Relaxed structures: Sr2Ca2In2N

Films of Sr2Ca2In2N with (110) faces were cut to different thicknesses. Each has the bulk's composition, and bare surfaces. Indices refer to the conventional cell of the ordered crystal (I41/amd). The in-plane lattice was held at the bulk's, and all atoms relaxed.

Sr2Ca2In2N (I41/amd), relaxed in PBEsol:
{"group": "I4_1/amd", "origin": 2, "cell": {"a": 5.144, "c": 28.244}, "sites": [["Ca", "8e", 0, 0.25, 0.2927], ["In", "8e", 0, 0.25, 0.7833], ["N", "4b", 0, 0.25, 0.375], ["Sr", "8e", 0, 0.25, 0.1233]]}

The (110) surface of Sr2Ca2In2N (I41/amd), 3.6 Å film, relaxed in r2SCAN:
14
Lattice="7.3448 0 0 -3.6724 14.2846 0 0 0 14.8185" pbc="T T F"
Ca 0.445 2.024 6.097
Ca 3.228 12.261 6.097
Sr 3.699 6.641 6.608
Sr -0.027 7.644 6.608
N 0 0 6.884
In 3.369 2.944 7.178
In 0.303 11.341 7.178
In 5.812 4.199 7.641
In -2.139 10.086 7.641
N 1.836 7.142 7.934
Sr 5.482 0.501 8.21
Sr -1.809 13.783 8.21
Ca 1.392 5.118 8.722
Ca 2.281 9.166 8.722

The (110) surface of Sr2Ca2In2N (I41/amd), 3.6 Å film, relaxed in PBEsol:
14
Lattice="7.2745 0 0 -3.6372 14.122 0 0 0 14.8185" pbc="T T F"
Ca 0.445 2 6.086
Ca 3.192 12.122 6.086
Sr 3.656 6.566 6.605
Sr -0.019 7.556 6.605
N 0 0 6.878
In 3.321 2.9 7.217
In 0.316 11.222 7.217
In 5.772 4.161 7.601
In -2.135 9.961 7.601
N 1.819 7.061 7.941
Sr 5.437 0.495 8.214
Sr -1.8 13.627 8.214
Ca 1.373 5.061 8.733
Ca 2.264 9.061 8.733

The (110) surface of Sr2Ca2In2N (I41/amd), 5.5 Å film, relaxed in r2SCAN:
21
Lattice="7.3448 0 0 -3.6724 14.2846 0 0 0 16.6371" pbc="T T F"
Ca -0.076 2.065 6.073
Ca 3.749 12.22 6.073
Sr 3.652 6.985 6.514
Sr 0.021 7.299 6.514
N 0 0 6.68
In 3.756 2.918 6.66
In -0.083 11.366 6.66
Sr 1.836 0.088 8.319
Ca 1.836 4.727 8.319
In 5.509 4.663 8.319
N 1.836 7.142 8.319
In -1.836 9.622 8.319
Ca 1.836 9.558 8.319
Sr 1.836 14.196 8.319
N 3.672 0 9.957
In -0.083 2.918 9.977
In 3.756 11.366 9.977
Sr 0.021 6.985 10.123
Sr 3.652 7.299 10.123
Ca 3.749 2.065 10.564
Ca -0.076 12.22 10.564

The (110) surface of Sr2Ca2In2N (I41/amd), 5.5 Å film, relaxed in PBEsol:
21
Lattice="7.2745 0 0 -3.6372 14.122 0 0 0 16.6371" pbc="T T F"
Ca -0.123 2.056 6.119
Ca 3.76 12.066 6.119
Sr 3.618 6.944 6.514
Sr 0.019 7.178 6.514
N 0 0 6.688
In 3.79 2.81 6.824
In -0.153 11.312 6.824
Sr 1.819 0.147 8.319
Ca 1.819 4.689 8.319
In 5.456 4.743 8.319
N 1.819 7.061 8.319
In -1.819 9.379 8.319
Ca 1.819 9.433 8.319
Sr 1.819 13.975 8.319
In -0.153 2.81 9.813
In 3.79 11.312 9.813
N 3.637 0 9.949
Sr 0.019 6.944 10.123
Sr 3.618 7.178 10.123
Ca 3.76 2.056 10.518
Ca -0.123 12.066 10.518

The (110) surface of Sr2Ca2In2N (I41/amd), 7.3 Å film, relaxed in r2SCAN:
28
Lattice="7.3448 0 0 -3.6724 14.2846 0 0 0 18.4556" pbc="T T F"
Ca -0.025 2.094 6.025
Ca 3.698 12.191 6.025
Sr 3.667 6.756 6.529
Sr 0.006 7.529 6.529
N 0 0 6.642
In 3.573 2.982 6.775
In 0.099 11.303 6.775
In 5.658 4.513 8.128
N 1.836 7.142 8.071
In -1.985 9.772 8.128
Sr 1.847 0.072 8.186
Sr 1.826 14.213 8.186
Ca 1.538 4.796 8.374
Ca 2.134 9.489 8.374
Ca 3.97 2.347 10.082
Ca -0.298 11.938 10.082
In -0.149 2.63 10.327
Sr 3.662 7.07 10.27
Sr 0.01 7.214 10.27
In 3.821 11.655 10.327
N 3.672 0 10.385
In 1.936 4.161 11.68
In 1.737 10.124 11.68
N -1.836 7.142 11.813
Sr 1.842 0.387 11.927
Sr 1.83 13.898 11.927
Ca 5.534 5.048 12.43
Ca -1.862 9.236 12.43

The (110) surface of Sr2Ca2In2N (I41/amd), 7.3 Å film, relaxed in PBEsol:
28
Lattice="7.2745 0 0 -3.6372 14.122 0 0 0 18.4556" pbc="T T F"
Ca -0.115 2.087 6.091
Ca 3.753 12.035 6.091
Sr 3.633 6.687 6.539
Sr 0.004 7.435 6.539
N 0 0 6.674
In 3.577 2.947 6.788
In 0.06 11.175 6.788
N 1.819 7.061 8.063
Sr 1.828 0.131 8.201
In 5.596 4.514 8.207
In -1.959 9.608 8.207
Sr 1.809 13.991 8.201
Ca 1.525 4.736 8.378
Ca 2.113 9.386 8.378
Ca 3.931 2.325 10.078
Ca -0.294 11.797 10.078
In -0.141 2.547 10.249
In 3.778 11.575 10.249
Sr 3.627 6.93 10.255
Sr 0.01 7.192 10.255
N 3.637 0 10.392
In 1.879 4.114 11.668
In 1.758 10.008 11.668
N -1.819 7.061 11.782
Sr 1.823 0.374 11.917
Sr 1.815 13.748 11.917
Ca 5.571 4.974 12.364
Ca -1.934 9.148 12.364

The (110) surface of Sr2Ca2In2N (I41/amd), 9.1 Å film, relaxed in r2SCAN:
35
Lattice="7.3448 0 0 -3.6724 14.2846 0 0 0 20.2742" pbc="T T F"
Ca 0.154 2.096 6.078
Ca 3.518 12.189 6.078
Sr 3.64 6.651 6.535
Sr 0.032 7.633 6.535
N 0 0 6.599
In 3.483 3.026 6.808
In 0.189 11.259 6.808
Sr 5.48 0.116 8.189
N 1.836 7.142 8.184
Sr -1.808 14.168 8.189
In 5.583 4.457 8.285
In -1.911 9.827 8.285
Ca 1.405 4.802 8.426
Ca 2.267 9.482 8.426
N 3.672 0 10.137
Ca 3.672 2.304 10.137
In 0 2.442 10.137
Sr 3.672 6.846 10.137
Sr 0 7.439 10.137
In 3.672 11.842 10.137
Ca 0 11.981 10.137
Ca 5.94 4.802 11.849
Ca -2.267 9.482 11.849
In 1.761 4.457 11.989
In 1.911 9.827 11.989
Sr 1.865 0.116 12.086
N -1.836 7.142 12.09
Sr 1.808 14.168 12.086
In 3.862 3.026 13.466
In -0.189 11.259 13.466
N 0 0 13.675
Sr 3.705 6.651 13.739
Sr -0.032 7.633 13.739
Ca -0.154 2.096 14.196
Ca 3.826 12.189 14.196

The (110) surface of Sr2Ca2In2N (I41/amd), 9.1 Å film, relaxed in PBEsol:
35
Lattice="7.2745 0 0 -3.6372 14.122 0 0 0 20.2742" pbc="T T F"
Ca 0.128 2.088 6.123
Ca 3.509 12.034 6.123
N 0 0 6.632
Sr 3.604 6.573 6.557
Sr 0.034 7.549 6.557
In 3.455 2.979 6.834
In 0.182 11.143 6.834
Sr 5.425 0.105 8.207
N 1.819 7.061 8.188
Sr -1.788 14.017 8.207
In 5.531 4.417 8.319
In -1.893 9.705 8.319
Ca 1.396 4.742 8.445
Ca 2.241 9.38 8.445
N 3.637 0 10.137
Ca 3.637 2.289 10.137
In 0 2.393 10.137
Sr 3.637 6.769 10.137
Sr 0 7.353 10.137
In 3.637 11.729 10.137
Ca 0 11.833 10.137
Ca 5.879 4.742 11.829
Ca -2.241 9.38 11.829
In 1.744 4.417 11.955
In 1.893 9.705 11.955
Sr 1.849 0.105 12.067
N -1.819 7.061 12.086
Sr 1.788 14.017 12.067
In 3.819 2.979 13.44
In -0.182 11.143 13.44
N 0 0 13.643
Sr 3.671 6.573 13.718
Sr -0.034 7.549 13.718
Ca -0.128 2.088 14.151
Ca 3.765 12.034 14.151
